Relaxed structures: Pbcm CaNb2O4(100) on Fm-3m SrS(100)

1 cell of CaNb2O4(100) on 4 of SrS(100), with [001] along [001]; the film is strained by +3.3% and +1.4% in the plane and −1.1% along its normal. The learned potential PET-MAD placed the film on the substrate, for up to three pairs of terminations. DFT then relaxed up to 6 Å on each side of the interface, with the rest of the substrate held and the rest of the film rigid, and the same atoms of each slab alone.

The interface (20 Ca, 40 Nb, 80 O, 24 S and 24 Sr atoms), relaxed in r2SCAN+rVV10:
188
Lattice="4.2603 4.2603 0 -8.5205 8.5205 0 0 0 57.6" pbc="T T F"
S 0.004 0.003 7.086
Sr -2.126 2.133 7.132
Sr 2.134 2.133 7.132
S -4.257 4.264 7.086
S 0.004 4.264 7.086
Sr -6.387 6.393 7.132
Sr -2.126 6.393 7.132
S -4.257 8.524 7.086
Sr 0.005 0.004 10.074
S -2.127 2.134 10.089
S 2.133 2.134 10.089
Sr -4.255 4.264 10.074
Sr 0.005 4.264 10.074
S -6.387 6.395 10.089
S -2.127 6.395 10.089
Sr -4.255 8.524 10.074
S 0 0 13.096
Sr -2.13 2.13 13.096
Sr 2.13 2.13 13.096
S -4.26 4.26 13.096
S 0 4.26 13.096
Sr -6.39 6.39 13.096
Sr -2.13 6.39 13.096
S -4.26 8.521 13.096
Sr 0 0 16.108
S -2.13 2.13 16.108
S 2.13 2.13 16.108
Sr -4.26 4.26 16.108
Sr 0 4.26 16.108
S -6.39 6.39 16.108
S -2.13 6.39 16.108
Sr -4.26 8.521 16.108
S 0.007 4.248 19.054
Sr -2.14 6.394 19.098
Sr 2.134 6.38 19.098
S -0.012 8.527 19.054
S -4.269 8.523 19.166
Sr -6.383 10.637 19.16
Sr -2.143 10.657 19.16
S -4.257 12.772 19.166
Sr 0.03 4.224 21.929
Sr -0.036 8.549 21.929
S -2.157 6.403 22.044
S 2.144 6.362 22.045
Sr 4.249 4.26 22.171
Sr -4.26 8.508 22.171
S -6.394 10.642 22.252
S -2.138 10.646 22.252
Nb -1.157 5.374 24.357
Nb 1.114 7.362 24.357
O -1.136 3.388 25.087
O -3.17 5.088 25.084
O 0.83 5.35 25.085
O -0.872 7.384 25.088
Ca 1.011 3.206 26.092
Ca -1.054 9.53 26.092
Nb -2.152 4.238 26.753
Nb -0.022 6.367 26.753
O -6.245 10.456 27.436
O -2.324 10.795 27.436
O -4.442 8.653 27.511
O -4.127 12.598 27.511
O -0.178 4.393 27.552
O -1.984 6.199 27.581
O 1.94 6.536 27.581
O 0.134 8.342 27.551
Nb -6.414 8.496 28.185
Nb -4.284 10.626 28.186
Ca 3.237 5.236 29.032
Ca -3.285 7.496 29.032
Nb -1.069 5.283 29.215
Nb 1.023 7.452 29.215
O -5.503 7.551 29.907
O -7.325 9.442 29.906
O -3.339 9.716 29.907
O -5.229 11.537 29.906
O -1.219 3.281 30.024
O -3.089 5.194 30.023
O 0.934 5.433 30.023
O -0.98 7.301 30.022
Nb -5.316 9.527 30.755
Nb -3.252 11.727 30.755
Ca 1.008 3.204 30.899
Ca -1.062 9.529 30.898
Nb -2.154 4.239 31.685
Nb -0.023 6.368 31.684
O -4.424 8.643 32.441
O -6.246 10.461 32.387
O -2.322 10.796 32.393
O -4.144 12.616 32.437
O -0.163 4.381 32.485
O -1.984 6.204 32.53
O 1.938 6.537 32.531
O 0.117 8.356 32.481
Nb -6.416 8.496 33.236
Nb -4.285 10.627 33.237
Ca 3.198 5.269 34.021
Ca -3.25 7.466 34.024
Nb -1.056 5.267 34.167
Nb 1.009 7.468 34.167
O -5.484 7.532 34.922
O -7.343 9.463 34.916
O -3.318 9.695 34.922
O -5.25 11.563 34.919
O -1.224 3.271 34.999
O -3.084 5.206 34.995
O 0.942 5.431 34.998
O -0.989 7.305 34.995
Nb -5.316 9.527 35.751
Nb -3.252 11.727 35.751
Ca 1.008 3.204 35.895
Ca -1.062 9.529 35.894
Nb -2.154 4.239 36.681
Nb -0.023 6.368 36.68
O -4.424 8.643 37.436
O -6.246 10.461 37.382
O -2.322 10.796 37.389
O -4.144 12.616 37.433
O -0.163 4.381 37.481
O -1.984 6.204 37.526
O 1.938 6.537 37.526
O 0.117 8.356 37.477
Nb -6.416 8.496 38.232
Nb -4.285 10.627 38.233
Ca 3.198 5.269 39.017
Ca -3.25 7.466 39.02
Nb -1.056 5.267 39.162
Nb 1.009 7.468 39.163
O -5.484 7.532 39.917
O -7.343 9.463 39.912
O -3.318 9.695 39.917
O -5.25 11.563 39.914
O -1.224 3.271 39.995
O -3.084 5.206 39.991
O 0.942 5.431 39.994
O -0.989 7.305 39.991
Nb -5.316 9.527 40.746
Nb -3.252 11.727 40.747
Ca 1.008 3.204 40.89
Ca -1.062 9.529 40.89
Nb -2.154 4.239 41.676
Nb -0.023 6.368 41.676
O -4.424 8.643 42.432
O -6.246 10.461 42.378
O -2.322 10.796 42.385
O -4.144 12.616 42.428
O -0.163 4.381 42.476
O -1.984 6.204 42.522
O 1.938 6.537 42.522
O 0.117 8.356 42.472
Nb -6.416 8.496 43.228
Nb -4.285 10.627 43.228
Ca 3.198 5.269 44.013
Ca -3.25 7.466 44.015
Nb -1.056 5.267 44.158
Nb 1.009 7.468 44.158
O -5.475 7.54 44.897
O -7.35 9.458 44.894
O -3.322 9.693 44.897
O -5.243 11.566 44.896
O -1.232 3.289 45.002
O -3.074 5.189 45.003
O 0.927 5.45 45.002
O -0.972 7.289 45.002
Nb -5.326 9.542 45.704
Nb -3.24 11.714 45.705
Ca 0.99 3.224 45.882
Ca -1.038 9.515 45.883
Nb -2.156 4.235 46.705
Nb -0.026 6.366 46.704
O -0.184 4.39 47.383
O 0.13 8.338 47.384
O -4.436 8.657 47.379
O -6.247 10.467 47.362
O -2.316 10.793 47.365
O -4.126 12.606 47.378
O -1.988 6.199 47.464
O 1.94 6.529 47.458
Nb -6.41 8.501 48.175
Nb -4.281 10.632 48.176
Ca 3.203 5.273 48.8
Ca -3.243 7.471 48.803
O -5.417 7.609 49.914
O -7.399 9.398 49.913
O -3.387 9.646 49.916
O -5.171 11.623 49.916
Nb -5.395 9.614 50.528
Nb -3.166 11.656 50.526

The strained slab of Pbcm CaNb2O4(100) alone (20 Ca, 40 Nb and 80 O atoms), relaxed in r2SCAN+rVV10:
140
Lattice="4.2603 4.2603 0 -8.5205 8.5205 0 0 0 40.32" pbc="T T F"
Nb -1.127 5.332 7.044
Nb 1.073 7.392 7.044
O -1.18 3.351 7.764
O -3.134 5.112 7.763
O 0.854 5.386 7.763
O -0.908 7.339 7.763
Ca 0.994 3.212 8.821
Ca -1.048 9.513 8.821
Nb -2.158 4.232 9.443
Nb -0.028 6.362 9.444
O -6.254 10.454 10.139
O -2.325 10.784 10.141
O 0.131 8.334 10.25
O -4.45 8.649 10.222
O -4.132 12.591 10.221
O -0.186 4.391 10.251
O -1.987 6.191 10.277
O 1.931 6.534 10.278
Nb -6.42 8.49 10.893
Nb -4.29 10.62 10.894
Ca 3.228 5.233 11.735
Ca -3.288 7.488 11.735
Nb -1.075 5.278 11.915
Nb 1.018 7.447 11.915
O -5.509 7.545 12.612
O -7.332 9.437 12.611
O -3.345 9.71 12.612
O -5.235 11.532 12.611
O -1.225 3.277 12.723
O -3.094 5.188 12.722
O 0.927 5.428 12.722
O -0.985 7.296 12.722
Nb -5.322 9.521 13.459
Nb -3.258 11.721 13.459
Ca 1.002 3.199 13.603
Ca -1.068 9.523 13.602
Nb -2.161 4.234 14.389
Nb -0.029 6.363 14.388
O -4.43 8.637 15.144
O -6.252 10.456 15.09
O -2.329 10.79 15.097
O -4.15 12.611 15.141
O -0.17 4.375 15.189
O -1.991 6.199 15.234
O 1.932 6.531 15.234
O 0.111 8.351 15.185
Nb -6.422 8.491 15.94
Nb -4.291 10.622 15.941
Ca 3.191 5.263 16.725
Ca -3.256 7.461 16.728
Nb -1.062 5.262 16.87
Nb 1.002 7.463 16.871
O -5.49 7.526 17.625
O -7.35 9.458 17.62
O -3.325 9.689 17.626
O -5.256 11.557 17.622
O -1.23 3.265 17.703
O -3.09 5.201 17.699
O 0.935 5.426 17.702
O -0.995 7.3 17.699
Nb -5.322 9.521 18.455
Nb -3.258 11.721 18.455
Ca 1.002 3.199 18.598
Ca -1.068 9.523 18.598
Nb -2.161 4.234 19.384
Nb -0.029 6.363 19.384
O -4.43 8.637 20.14
O -6.252 10.456 20.086
O -2.329 10.79 20.093
O -4.15 12.611 20.136
O -0.17 4.375 20.184
O -1.991 6.199 20.23
O 1.932 6.531 20.23
O 0.111 8.351 20.18
Nb -6.422 8.491 20.936
Nb -4.291 10.622 20.936
Ca 3.191 5.263 21.721
Ca -3.256 7.461 21.723
Nb -1.062 5.262 21.866
Nb 1.002 7.463 21.866
O -5.49 7.526 22.621
O -7.35 9.458 22.616
O -3.325 9.689 22.621
O -5.256 11.557 22.618
O -1.23 3.265 22.699
O -3.09 5.201 22.695
O 0.935 5.426 22.697
O -0.995 7.3 22.695
Nb -5.322 9.521 23.45
Nb -3.258 11.721 23.45
Ca 1.002 3.199 23.594
Ca -1.068 9.523 23.593
Nb -2.161 4.234 24.38
Nb -0.029 6.363 24.379
O -4.43 8.637 25.136
O -6.252 10.456 25.082
O -2.329 10.79 25.088
O -4.15 12.611 25.132
O -0.17 4.375 25.18
O -1.991 6.199 25.225
O 1.932 6.531 25.226
O 0.111 8.351 25.176
Nb -6.422 8.491 25.932
Nb -4.291 10.622 25.932
Ca 3.191 5.263 26.716
Ca -3.256 7.461 26.719
Nb -1.062 5.262 26.862
Nb 1.002 7.463 26.862
O -5.481 7.534 27.601
O -7.357 9.452 27.598
O -3.328 9.688 27.601
O -5.25 11.561 27.599
O -1.238 3.284 27.706
O -3.08 5.183 27.706
O 0.921 5.444 27.706
O -0.979 7.283 27.706
Nb -5.333 9.536 28.408
Nb -3.246 11.709 28.408
Ca 0.983 3.218 28.586
Ca -1.044 9.509 28.587
Nb -2.162 4.23 29.409
Nb -0.032 6.36 29.408
O -0.19 4.385 30.087
O 0.124 8.332 30.088
O -4.442 8.652 30.083
O -6.253 10.462 30.066
O -2.322 10.788 30.068
O -4.132 12.601 30.082
O -1.994 6.194 30.168
O 1.934 6.524 30.161
Nb -6.416 8.495 30.879
Nb -4.288 10.626 30.88
Ca 3.196 5.268 31.503
Ca -3.25 7.466 31.506
O -5.423 7.604 32.617
O -7.405 9.393 32.616
O -3.394 9.64 32.619
O -5.177 11.617 32.62
Nb -5.401 9.608 33.232
Nb -3.173 11.65 33.23

The interface (20 Ca, 40 Nb, 80 O, 24 S and 24 Sr atoms), relaxed in r2SCAN+rVV10:
188
Lattice="4.2603 4.2603 0 -8.5205 8.5205 0 0 0 57.6" pbc="T T F"
S 0.004 0.003 7.008
S -4.257 4.264 7.008
S 0.004 4.264 7.008
S -4.257 8.524 7.008
Sr -2.126 2.133 7.054
Sr 2.134 2.133 7.054
Sr -6.387 6.393 7.054
Sr -2.126 6.393 7.054
Sr 0.005 0.004 9.996
S -2.127 2.134 10.011
S 2.133 2.134 10.011
Sr -4.255 4.264 9.996
Sr 0.005 4.264 9.996
S -6.387 6.395 10.011
S -2.127 6.395 10.011
Sr -4.255 8.524 9.996
S 0 0 13.018
Sr -2.13 2.13 13.018
Sr 2.13 2.13 13.018
S -4.26 4.26 13.018
S 0 4.26 13.018
Sr -6.39 6.39 13.018
Sr -2.13 6.39 13.018
S -4.26 8.521 13.018
Sr 0 0 16.03
S -2.13 2.13 16.03
S 2.13 2.13 16.03
Sr -4.26 4.26 16.03
Sr 0 4.26 16.03
S -6.39 6.39 16.03
S -2.13 6.39 16.03
Sr -4.26 8.521 16.03
S -0.025 4.281 19.016
Sr -2.154 6.41 19.027
Sr -2.116 10.633 19.026
S -4.245 12.761 19.013
Sr 2.097 2.158 19.059
Sr 2.152 6.363 19.06
S -4.289 8.545 19.054
S 0.018 8.498 19.053
Sr -0.19 4.439 21.955
S -2.221 6.475 22.029
Sr -4.278 8.531 22.003
Sr 0.001 8.512 22
S -2.056 10.569 22.027
Sr -4.094 12.603 21.952
S 1.994 2.256 22.141
S 2.247 6.263 22.135
Nb -0.016 2.131 24.135
Nb 2.114 4.26 24.135
O 0.111 4.133 24.806
O 4.112 4.393 24.823
O 1.937 2.307 25.032
O 2.283 6.22 25.023
Nb 0.981 3.262 26.536
Nb 3.231 5.272 26.537
Ca 1.036 7.465 26.601
Ca -5.347 9.587 26.608
O 0.943 1.211 27.391
O -0.995 3.067 27.384
O 3.031 3.299 27.39
O 1.175 5.238 27.384
O -3.342 5.445 27.36
O -5.233 7.348 27.359
O -1.205 7.581 27.36
O -3.109 9.472 27.359
Nb -3.253 7.492 28.068
Nb -1.063 9.562 28.068
Ca -1.077 5.318 28.263
Ca -3.239 11.739 28.264
Nb -0.029 2.14 29.049
Nb 2.102 4.27 29.048
O -2.354 6.592 29.719
O -1.966 10.466 29.716
O 0.108 4.134 29.841
O 4.095 4.406 29.843
O -4.131 8.369 29.761
O -0.191 8.69 29.764
O 1.933 2.308 29.885
O 2.269 6.233 29.883
Nb -4.291 6.4 30.574
Nb -2.162 8.53 30.574
Ca 1.004 7.499 31.361
Ca -5.329 9.562 31.358
Nb 1.003 3.241 31.504
Nb 3.198 5.301 31.504
O 0.935 1.204 32.335
O -0.995 3.078 32.332
O 3.03 3.304 32.336
O 1.17 5.239 32.332
O -3.325 5.468 32.259
O -5.256 7.335 32.256
O -1.23 7.565 32.258
O -3.089 9.497 32.253
Nb -3.258 7.499 33.088
Nb -1.062 9.56 33.088
Ca -1.068 5.301 33.231
Ca -3.258 11.758 33.232
Nb -0.029 2.141 34.017
Nb 2.1 4.272 34.018
O -2.329 6.569 34.726
O -1.992 10.495 34.719
O 0.111 4.129 34.813
O 4.091 4.414 34.818
O -4.15 8.389 34.77
O -0.17 8.676 34.773
O 1.932 2.309 34.863
O 2.269 6.237 34.863
Nb -4.291 6.4 35.57
Nb -2.162 8.53 35.569
Ca 1.004 7.499 36.357
Ca -5.329 9.562 36.354
Nb 1.003 3.241 36.5
Nb 3.198 5.301 36.499
O -3.089 9.497 37.249
O 0.935 1.204 37.331
O -0.995 3.078 37.328
O 3.03 3.304 37.332
O 1.17 5.239 37.328
O -3.325 5.468 37.255
O -5.256 7.335 37.251
O -1.23 7.565 37.254
Nb -3.258 7.499 38.084
Nb -1.062 9.56 38.083
Ca -1.068 5.301 38.227
Ca -3.258 11.758 38.227
Nb -0.029 2.141 39.013
Nb 2.1 4.272 39.013
O -2.329 6.569 39.721
O -1.992 10.495 39.715
O 0.111 4.129 39.809
O 4.091 4.414 39.813
O -4.15 8.389 39.765
O -0.17 8.676 39.769
O 1.932 2.309 39.859
O 2.269 6.237 39.859
Nb -4.291 6.4 40.565
Nb -2.162 8.53 40.565
Ca -5.329 9.562 41.349
Ca 1.004 7.499 41.352
Nb 1.003 3.241 41.495
Nb 3.198 5.301 41.495
O -5.256 7.335 42.247
O -1.23 7.565 42.25
O -3.089 9.497 42.245
O 0.935 1.204 42.326
O -0.995 3.078 42.324
O 3.03 3.304 42.328
O 1.17 5.239 42.324
O -3.325 5.468 42.25
Nb -3.258 7.499 43.079
Nb -1.062 9.56 43.079
Ca -1.068 5.301 43.222
Ca -3.258 11.758 43.223
Nb -0.029 2.141 44.008
Nb 2.1 4.272 44.009
O -2.326 6.569 44.721
O -1.992 10.495 44.718
O 1.925 2.321 44.845
O 0.121 4.121 44.819
O 4.082 4.423 44.821
O 2.28 6.226 44.846
O -4.147 8.391 44.751
O -0.169 8.672 44.752
Nb -4.29 6.4 45.544
Nb -2.159 8.531 45.544
Ca 1.022 7.481 46.332
Ca -5.341 9.585 46.328
Nb 1.005 3.238 46.484
Nb 3.198 5.305 46.484
O 0.929 1.184 47.226
O -0.985 3.094 47.228
O 3.055 3.312 47.227
O 1.144 5.227 47.226
O -3.33 5.474 47.24
O -5.242 7.333 47.238
O -1.228 7.577 47.239
O -3.087 9.489 47.237
Ca -1.028 5.269 48.044
Ca -3.287 11.79 48.036
Nb -3.24 7.487 48.053
Nb -1.071 9.579 48.053
O -2.286 6.534 49.75
O -4.113 8.364 49.791
O -0.195 8.705 49.791
O -2.027 10.537 49.751
Nb -4.287 6.405 50.375
Nb -2.155 8.536 50.375

The strained slab of Pbcm CaNb2O4(100) alone (20 Ca, 40 Nb and 80 O atoms), relaxed in r2SCAN+rVV10:
140
Lattice="4.2603 4.2603 0 -8.5205 8.5205 0 0 0 40.96" pbc="T T F"
O 0.743 3.464 6.731
Nb -0.063 2.146 7.918
Nb 2.06 4.27 7.918
O 4.02 4.447 8.609
O 1.953 2.253 8.728
O 2.232 6.234 8.683
Nb 0.993 3.213 10.318
Nb 3.166 5.301 10.336
Ca 0.983 7.483 10.328
Ca -5.337 9.541 10.319
O -3.365 5.428 11.142
O -5.255 7.337 11.14
O -1.224 7.568 11.142
O -3.133 9.459 11.141
O 0.913 1.196 11.151
O -1.011 3.062 11.157
O 3.01 3.293 11.151
O 1.145 5.217 11.157
Nb -3.274 7.478 11.853
Nb -1.086 9.55 11.853
Ca -1.097 5.303 12.041
Ca -3.264 11.729 12.033
Nb -0.047 2.125 12.832
Nb 2.081 4.254 12.831
O -2.371 6.575 13.5
O -4.15 8.353 13.545
O -0.21 8.674 13.546
O -1.988 10.453 13.499
O 0.09 4.117 13.623
O 4.075 4.391 13.621
O 1.915 2.292 13.665
O 2.248 6.218 13.667
Nb -4.31 6.384 14.356
Nb -2.18 8.513 14.356
Ca 0.986 7.483 15.143
Ca -5.348 9.546 15.14
Nb 0.984 3.225 15.286
Nb 3.18 5.284 15.286
O -3.343 5.452 16.041
O -5.275 7.319 16.038
O -1.249 7.548 16.041
O -3.108 9.48 16.036
O 0.917 1.188 16.117
O -1.014 3.062 16.114
O 3.011 3.288 16.119
O 1.152 5.223 16.115
Nb -3.277 7.483 16.87
Nb -1.081 9.543 16.87
Ca -1.087 5.285 17.013
Ca -3.276 11.742 17.014
Nb -0.048 2.125 17.799
Nb 2.081 4.256 17.8
O -2.347 6.552 18.508
O -2.01 10.478 18.501
O 1.914 2.293 18.645
O 0.093 4.112 18.596
O 4.072 4.398 18.6
O 2.251 6.221 18.645
O -4.169 8.373 18.552
O -0.188 8.66 18.555
Nb -4.31 6.384 19.352
Nb -2.18 8.513 19.351
Ca 0.986 7.483 20.139
Ca -5.348 9.546 20.136
Nb 0.984 3.225 20.282
Nb 3.18 5.284 20.281
O -3.343 5.452 21.037
O -5.275 7.319 21.033
O -1.249 7.548 21.036
O -3.108 9.48 21.031
O 0.917 1.188 21.113
O -1.014 3.062 21.11
O 3.011 3.288 21.114
O 1.152 5.223 21.11
Nb -3.277 7.483 21.866
Nb -1.081 9.543 21.866
Ca -1.087 5.285 22.009
Ca -3.276 11.742 22.009
Nb -0.048 2.125 22.795
Nb 2.081 4.256 22.796
O -2.347 6.552 23.504
O -4.169 8.373 23.547
O -2.01 10.478 23.497
O 1.914 2.293 23.641
O 0.093 4.112 23.591
O 4.072 4.398 23.596
O 2.251 6.221 23.641
O -0.188 8.66 23.551
Nb -4.31 6.384 24.348
Nb -2.18 8.513 24.347
Ca 0.986 7.483 25.134
Ca -5.348 9.546 25.132
Nb 0.984 3.225 25.277
Nb 3.18 5.284 25.277
O -3.343 5.452 26.032
O -5.275 7.319 26.029
O -1.249 7.548 26.032
O -3.108 9.48 26.027
O 0.917 1.188 26.108
O -1.014 3.062 26.106
O 3.011 3.288 26.11
O 1.152 5.223 26.106
Nb -3.277 7.483 26.861
Nb -1.081 9.543 26.861
Ca -1.087 5.285 27.004
Ca -3.276 11.742 27.005
Nb -0.048 2.125 27.791
Nb 2.081 4.256 27.791
O -2.344 6.553 28.504
O -4.166 8.375 28.534
O -0.187 8.656 28.534
O -2.01 10.479 28.501
O 1.907 2.304 28.628
O 0.102 4.104 28.602
O 4.063 4.407 28.603
O 2.261 6.21 28.628
Nb -4.308 6.384 29.326
Nb -2.178 8.515 29.326
Ca 1.004 7.465 30.114
Ca -5.36 9.569 30.111
Nb 0.987 3.221 30.266
Nb 3.18 5.289 30.267
O 0.91 1.168 31.008
O -1.004 3.078 31.011
O 3.036 3.296 31.009
O 1.126 5.211 31.009
O -3.349 5.458 31.022
O -5.261 7.317 31.02
O -1.247 7.561 31.021
O -3.105 9.473 31.019
Ca -1.047 5.253 31.826
Nb -3.258 7.471 31.835
Nb -1.09 9.563 31.836
Ca -3.305 11.773 31.818
O -2.305 6.518 33.532
O -2.045 10.52 33.533
O -4.132 8.348 33.573
O -0.213 8.689 33.574
Nb -4.305 6.389 34.157
Nb -2.174 8.52 34.157
